Relaxed crystal structures

Fe4Ge (R-3m), relaxed in r2SCAN:
{"group": "R-3m", "cell": {"a": 4.088, "c": 12.452}, "sites": [["Ge", "3a", 0, 0, 0], ["Fe", "6c", 0, 0, 0.2047], ["Fe", "6c", 0, 0, 0.4025]]}
